Trigonal CaNiPt3S8 from first principles

CaNiPt3S8 was derived from CaNiPt3O8 (R-3m; itself a constructed crystal) by replacing O by S.

We optimised the atoms and lattice with plane-wave HSE06 in our DFT code, keeping the symmetry. For comparison we relaxed it with r2SCAN (our DFT code) and r2SCAN+rVV10 (our DFT code).

Computing times, on virtual CPUs of a shared AMD EPYC server
Method | k-points | One run
HSE06 (our DFT code) | 3×3×3 | 97 s on 2 CPUs
r2SCAN (our DFT code) | 5×5×5 | 2.3 min on 1 CPU
r2SCAN+rVV10 (our DFT code) | 5×5×5 | 2.2 min on 6 CPUs
revM06 (VASP) | 3×3×3 | not given
PBEsol+DMFT (w2dynamics) | 6×6×6 | not given
One run is the wall time to compute the 13-atom cell from scratch, at fixed geometry with those k-points, plus any analysis of its bands, orbitals and charges, which differs between methods. Semilocal runs correct the energies, forces and stresses of HSE06 (our DFT code) for a coarse k-mesh, and a single run's time leaves them out. DMFT's k-points and times are for primitive cells, which can have fewer atoms, and one run covers its bands and all the iterations of its loop.

Spin-orbit coupling is left out of the properties listed below, though the crystal holds Pt. The formation energy's elemental references include the S8 molecule. The HSE06 k-mesh is coarse, which can put its gap about 0.05 eV off. Bulk CaNiPt3S8 was computed with parallel spins. At its relaxed geometry under PBEsol, the lower of two antiparallel starts ends about 35 meV per magnetic atom lower, so the moment, gap and stability given are not the ground state's. That test may not hold for HSE06, which finds much larger moments.

Trigonal, R-3m (No. 166, hexagonal axes), with a = 7.093 Å, c = 19.510 Å
S 6c (0, 0, 0.2285), 18h (0.1637, 0.3274, 0.1026)
Ca 3a (0, 0, 0)
Ni 3b (0, 0, 1/2)
Pt 9d (0, 1/2, 1/2)

Property | Method and value
Band gap (eV) | HSE06 gives 1.72, r2SCAN gives 0.70, r2SCAN+rVV10 gives 0.62
Formation energy (eV/atom) | HSE06 gives −0.796, r2SCAN gives −0.764, r2SCAN+rVV10 gives −0.799
Spin moment per atom (μB) | HSE06 gives 0.15, r2SCAN gives 0.15, r2SCAN+rVV10 gives 0.15
Volume per atom (Å³) | HSE06 gives 21.79, r2SCAN gives 21.53, r2SCAN+rVV10 gives 20.96

revM06 typically makes a semiconductor's gap 1.3 eV too wide. The hybrid revM06 in the program VASP disagrees on the band gap, giving 3.38 eV. Local-orbital PBEsol in the program CP2K disagrees on the band gap, giving 0.00 eV. Dynamical mean-field theory (PBEsol+DMFT in w2dynamics; U = 8.9 eV and J = 0.93 eV on Ni d; a static U of 3 eV on S p) describes the paramagnet at 600 K. Such results depend on U and J, and a gap is typically 0.6 eV off. The paramagnet is an insulator, whose states are 24% Ni d just below the gap and 0% just above. It has a gap of about 1.0 eV and unscreened d moments of up to 1.8 μB.

At 0 K, PBEsol in our DFT code finds no imaginary vibration at the zone centre.